Relaxed structures: F-43m ZnTe(110) on Pca21 ZrO2(110)

3 cells of ZnTe(110) on 2 of ZrO2(110), with [1-1-2] along [1-10]; the film is strained by −1.9% and −3.5% in the plane and +2.1% along its normal. The learned potential PET-MAD placed the film on the substrate, for up to three pairs of terminations. DFT then relaxed up to 6 Å on each side of the interface, with the rest of the substrate held and the rest of the film rigid, and the same atoms of each slab alone.

The interface (80 O, 27 Te, 27 Zn and 40 Zr atoms), relaxed in r2SCAN+rVV10:
174
Lattice="0 7.3101 0 -10.1708 0 0 0 0 50.4" pbc="T T F"
O -6.729 0.464 6.734
O -1.644 0.464 6.734
O -8.956 3.359 6.701
O -3.87 3.359 6.701
O -6.319 3.262 6.909
O -1.233 3.262 6.909
Zr -5.152 1.582 7.182
Zr -0.067 1.582 7.182
Zr -10.133 4.946 7.15
Zr -5.048 4.946 7.15
O -9.315 6.869 7.243
O -4.23 6.869 7.243
O -6.858 5.369 8.063
O -1.773 5.369 8.063
Zr -7.617 3.383 8.486
Zr -2.532 3.383 8.486
Zr -7.601 7.21 8.499
Zr -2.515 7.21 8.499
O -8.891 1.692 8.811
O -3.805 1.692 8.811
O -6.326 1.618 8.931
O -1.24 1.618 8.931
O -9.399 4.556 8.923
O -4.314 4.556 8.923
O -8.907 6.861 10.304
O -3.821 6.861 10.304
O -6.909 3.972 10.353
O -1.823 3.972 10.353
O -6.36 6.755 10.467
O -1.275 6.755 10.467
Zr -10.14 1.262 10.618
Zr -5.055 1.262 10.618
Zr -5.103 5.088 10.762
Zr -0.018 5.088 10.762
O -9.458 3.098 11.218
O -4.373 3.098 11.218
O -6.919 1.59 11.67
O -1.833 1.59 11.67
Zr -7.62 6.93 12.182
Zr -2.534 6.93 12.182
Zr -7.62 3.395 12.307
Zr -2.534 3.395 12.307
O -8.899 5.247 12.433
O -3.814 5.247 12.433
O -9.462 0.697 12.528
O -4.376 0.697 12.528
O -6.357 5.114 12.561
O -1.271 5.114 12.561
O -6.919 0.184 14.011
O -1.833 0.184 14.011
O -8.899 3.077 13.978
O -3.814 3.077 13.978
O -6.357 2.944 14.106
O -1.271 2.944 14.106
Zr -10.163 4.796 14.232
Zr -5.077 4.796 14.232
Zr -10.163 1.261 14.357
Zr -5.077 1.261 14.357
O -9.462 6.601 14.87
O -4.376 6.601 14.87
O -6.919 5.098 15.322
O -1.833 5.098 15.322
Zr -7.62 3.129 15.834
Zr -2.534 3.129 15.834
Zr -7.62 6.904 15.959
Zr -2.534 6.904 15.959
O -8.899 1.446 16.085
O -3.814 1.446 16.085
O -6.357 1.312 16.213
O -1.271 1.312 16.213
O -9.462 4.205 16.18
O -4.376 4.205 16.18
O -8.899 6.585 17.63
O -3.814 6.585 17.63
O -6.919 3.693 17.663
O -1.833 3.693 17.663
O -6.357 6.452 17.758
O -1.271 6.452 17.758
Zr -10.163 0.994 17.885
Zr -5.077 0.994 17.885
Zr -10.163 4.769 18.01
Zr -5.077 4.769 18.01
O -9.462 2.799 18.522
O -4.376 2.799 18.522
O -6.894 1.268 19.001
O -1.823 1.309 18.984
Zr -7.663 6.62 19.445
Zr -2.509 6.658 19.497
Zr -7.628 3.074 19.575
Zr -2.531 3.138 19.637
O -8.889 4.932 19.707
O -3.833 5.006 19.697
O -9.437 0.408 19.833
O -6.374 4.8 19.84
O -4.297 0.464 19.882
O -1.28 4.831 19.866
O -8.85 2.713 21.22
O -1.232 2.635 21.346
O -6.73 6.974 21.265
O -6.33 2.697 21.385
O -3.793 3.085 21.446
O -1.737 7.151 21.372
Zr -5.18 4.608 21.483
Zr -10.114 4.466 21.602
Zr -10.133 0.968 21.726
Zr -5.072 1.035 21.706
O -9.294 6.288 22.079
O -4.269 6.206 22.292
O -1.665 4.841 22.719
O -3.61 1.161 23.016
O -6.676 4.774 22.957
Zr -7.674 2.794 23.091
Zr -7.549 6.692 23.088
Zr -2.441 2.838 23.154
Zr -2.53 6.644 23.22
O -8.793 1.072 23.273
O -6.314 0.941 23.425
O -9.313 3.84 23.365
O -1.217 1.097 23.685
O -3.531 3.879 24.361
Te -0.099 5.637 25.723
Zn -1.015 0.757 25.754
Zn -4.243 3.081 25.922
Te -3.635 0.477 25.969
Te -6.856 3.138 25.988
Zn -7.902 5.366 26.601
Te -0.133 2.001 27.959
Zn -0.842 4.539 28.03
Te -3.432 4.283 28.131
Zn -7.734 1.981 28.159
Zn -4.17 6.75 28.239
Te -6.798 6.874 28.298
Zn -0.839 0.831 30.247
Te -6.861 3.161 30.333
Zn -4.255 3.184 30.339
Te -0.101 5.629 30.308
Te -3.432 0.721 30.372
Zn -7.697 5.615 30.399
Zn -7.655 1.986 32.529
Te -0.074 1.951 32.529
Te -3.464 4.388 32.529
Zn -0.875 4.423 32.529
Te -6.855 6.824 32.529
Zn -4.265 6.86 32.529
Te -3.464 0.733 34.726
Zn -0.875 0.768 34.726
Te -6.855 3.169 34.726
Zn -4.265 3.205 34.726
Zn -7.655 5.641 34.726
Te -0.074 5.606 34.726
Zn -7.655 1.986 36.923
Te -0.074 1.951 36.923
Te -3.464 4.388 36.923
Zn -0.875 4.423 36.923
Te -6.855 6.824 36.923
Zn -4.265 6.86 36.923
Te -3.481 0.714 39.143
Zn -0.886 0.757 39.082
Te -6.871 3.15 39.143
Zn -4.277 3.193 39.082
Zn -7.667 5.63 39.082
Te -0.091 5.587 39.143
Te -0.078 1.958 41.268
Te -3.468 4.394 41.268
Te -6.859 6.831 41.268
Zn -7.648 2.011 41.413
Zn -0.868 4.448 41.413
Zn -4.258 6.885 41.413
Zn -1.162 0.373 42.969
Zn -4.552 2.809 42.969
Zn -7.942 5.246 42.969
Te -3.582 0.58 43.734
Te -6.972 3.017 43.734
Te -0.191 5.453 43.734

The strained slab of F-43m ZnTe(110) alone (27 Te and 27 Zn atoms), relaxed in r2SCAN+rVV10:
54
Lattice="0 7.3101 0 -10.1708 0 0 0 0 32" pbc="T T F"
Te -3.584 0.588 6.991
Te -6.974 3.025 6.992
Te -0.194 5.462 6.991
Zn -1.165 0.382 7.761
Zn -4.554 2.818 7.762
Zn -7.945 5.255 7.763
Zn -7.651 2.019 9.315
Zn -0.872 4.456 9.315
Zn -4.262 6.892 9.315
Te -0.082 1.964 9.463
Te -3.473 4.4 9.463
Te -6.863 6.837 9.464
Te -3.484 0.722 11.585
Zn -0.89 0.764 11.646
Te -6.874 3.159 11.584
Zn -4.28 3.201 11.647
Zn -7.671 5.638 11.647
Te -0.095 5.597 11.585
Zn -7.657 1.996 13.804
Te -0.076 1.961 13.805
Te -3.466 4.398 13.805
Zn -0.877 4.433 13.804
Te -6.857 6.834 13.805
Zn -4.267 6.87 13.804
Te -3.466 0.743 16.002
Zn -0.877 0.778 16.002
Te -6.857 3.179 16.002
Zn -4.267 3.215 16.002
Te -0.076 5.616 16.002
Zn -7.657 5.652 16.002
Zn -7.657 1.996 18.199
Te -0.076 1.961 18.199
Te -3.466 4.398 18.199
Zn -0.877 4.433 18.199
Te -6.857 6.834 18.199
Zn -4.267 6.87 18.199
Te -3.483 0.724 20.419
Zn -0.888 0.767 20.358
Te -6.873 3.161 20.419
Zn -4.279 3.204 20.358
Zn -7.669 5.64 20.358
Te -0.093 5.597 20.419
Te -0.08 1.968 22.543
Te -3.47 4.405 22.543
Te -6.861 6.841 22.543
Zn -7.65 2.022 22.688
Zn -0.87 4.458 22.688
Zn -4.26 6.895 22.688
Zn -1.164 0.383 24.244
Zn -4.554 2.82 24.244
Zn -7.944 5.256 24.244
Te -3.584 0.59 25.009
Te -6.974 3.027 25.009
Te -0.193 5.463 25.009

The interface (80 O, 27 Te, 27 Zn and 40 Zr atoms), relaxed in r2SCAN+rVV10:
174
Lattice="0 7.3101 0 -10.1708 0 0 0 0 51.2" pbc="T T F"
O -7.349 5.507 6.707
O -2.263 5.507 6.707
Zr -7.817 3.627 7.474
Zr -2.732 3.627 7.474
O -6.318 1.583 7.577
O -1.233 1.583 7.577
O -8.8 1.667 7.595
O -3.714 1.667 7.595
Zr -7.548 7.285 7.639
Zr -2.463 7.285 7.639
O -9.598 4.38 7.738
O -4.513 4.38 7.738
O -8.927 6.842 9.095
O -3.842 6.842 9.095
Zr -10.154 1.344 9.213
Zr -5.069 1.344 9.213
O -7.006 4.057 9.178
O -1.921 4.057 9.178
O -6.351 6.774 9.271
O -1.265 6.774 9.271
Zr -10.163 5.056 9.533
Zr -5.078 5.056 9.533
O -9.506 3.089 10.056
O -4.421 3.089 10.056
O -6.958 1.618 10.422
O -1.873 1.618 10.422
Zr -7.651 6.98 11.01
Zr -2.566 6.98 11.01
Zr -7.636 3.383 11.139
Zr -2.551 3.383 11.139
O -8.896 5.254 11.247
O -3.811 5.254 11.247
O -9.47 0.701 11.316
O -4.384 0.701 11.316
O -6.359 5.104 11.362
O -1.274 5.104 11.362
O -6.919 0.184 12.811
O -1.833 0.184 12.811
O -8.899 3.077 12.778
O -3.814 3.077 12.778
O -6.357 2.944 12.906
O -1.271 2.944 12.906
Zr -10.163 4.796 13.033
Zr -5.077 4.796 13.033
Zr -10.163 1.261 13.158
Zr -5.077 1.261 13.158
O -9.462 6.601 13.67
O -4.376 6.601 13.67
O -6.919 5.098 14.122
O -1.833 5.098 14.122
Zr -7.62 3.129 14.634
Zr -2.534 3.129 14.634
Zr -7.62 6.904 14.759
Zr -2.534 6.904 14.759
O -8.899 1.446 14.885
O -3.814 1.446 14.885
O -6.357 1.312 15.013
O -1.271 1.312 15.013
O -9.462 4.205 14.98
O -4.376 4.205 14.98
O -8.899 6.585 16.43
O -3.814 6.585 16.43
O -6.919 3.693 16.463
O -1.833 3.693 16.463
O -6.357 6.452 16.558
O -1.271 6.452 16.558
Zr -10.163 0.994 16.685
Zr -5.077 0.994 16.685
Zr -10.163 4.769 16.81
Zr -5.077 4.769 16.81
O -9.462 2.799 17.322
O -4.376 2.799 17.322
O -6.919 1.297 17.774
O -1.833 1.297 17.774
Zr -7.62 6.637 18.286
Zr -2.534 6.637 18.286
Zr -7.62 3.102 18.411
Zr -2.534 3.102 18.411
O -8.899 4.954 18.537
O -3.814 4.954 18.537
O -9.462 0.403 18.632
O -4.376 0.403 18.632
O -6.357 4.821 18.665
O -1.271 4.821 18.665
O -8.881 2.758 20.073
O -3.814 2.807 20.068
O -6.874 7.09 20.08
O -1.857 7.193 20.143
O -6.346 2.702 20.245
O -1.273 2.696 20.238
Zr -10.133 4.472 20.318
Zr -5.039 4.521 20.304
Zr -0.055 0.934 20.438
Zr -5.076 0.942 20.458
O -9.428 6.307 20.848
O -4.34 6.331 20.953
O -1.537 4.888 21.705
O -6.692 4.796 21.772
Zr -7.556 2.769 21.987
Zr -2.55 2.858 21.973
Zr -7.748 6.608 22.073
O -6.458 0.927 22.155
O -8.964 1.168 22.221
O -3.871 1.243 22.233
O -4.188 4.093 22.231
O -9.298 3.923 22.266
Zr -2.628 6.623 22.284
O -1.32 1.02 22.371
O -6.319 2.921 23.625
O -9.142 6.265 23.563
Zr -5.455 4.788 23.673
O -1.974 3.41 23.761
Zr -0.309 4.493 23.797
O -6.604 6.405 23.846
O -4.069 6.386 23.767
Zr -0.034 0.624 23.941
Zr -5.332 0.78 23.947
O -1.409 6.342 24.005
O -9.771 2.626 24.7
O -5.755 1.023 25.732
Te -2.532 1.888 26.501
Zn -10.081 2.19 26.638
Te -5.805 4.628 26.663
Te -9.199 6.963 26.714
Zn -6.588 7.136 26.928
Zn -3.345 4.193 27.203
Zn -3.192 0.962 28.841
Te -9.208 3.376 28.815
Zn -6.617 3.37 28.879
Zn -9.977 5.867 28.946
Te -2.393 5.773 28.982
Te -5.771 0.948 29.103
Te -2.382 2.108 31.094
Zn -9.962 2.214 31.079
Te -5.812 4.561 31.102
Te -9.186 7.031 31.139
Zn -3.215 4.572 31.166
Zn -6.604 7.021 31.198
Te -5.787 0.924 33.325
Zn -3.198 0.959 33.325
Te -9.178 3.361 33.325
Zn -6.588 3.396 33.325
Zn -9.979 5.833 33.325
Te -2.397 5.797 33.325
Te -2.397 2.142 35.522
Zn -9.979 2.178 35.522
Te -5.787 4.579 35.522
Zn -3.198 4.614 35.522
Te -9.178 7.016 35.522
Zn -6.588 7.051 35.522
Te -5.787 0.924 37.719
Zn -3.198 0.959 37.719
Te -9.178 3.361 37.719
Zn -6.588 3.396 37.719
Zn -9.979 5.833 37.719
Te -2.397 5.797 37.719
Te -2.414 2.123 39.939
Zn -9.99 2.167 39.878
Te -5.804 4.56 39.939
Zn -3.21 4.603 39.878
Te -9.194 6.997 39.939
Zn -6.6 7.04 39.878
Te -5.792 0.931 42.064
Te -9.182 3.367 42.064
Te -2.401 5.804 42.064
Zn -3.191 0.984 42.209
Zn -6.581 3.421 42.209
Zn -9.971 5.858 42.209
Zn -0.095 1.782 43.765
Zn -3.485 4.219 43.765
Zn -6.875 6.656 43.765
Te -2.514 1.989 44.53
Te -5.905 4.426 44.53
Te -9.295 6.863 44.53
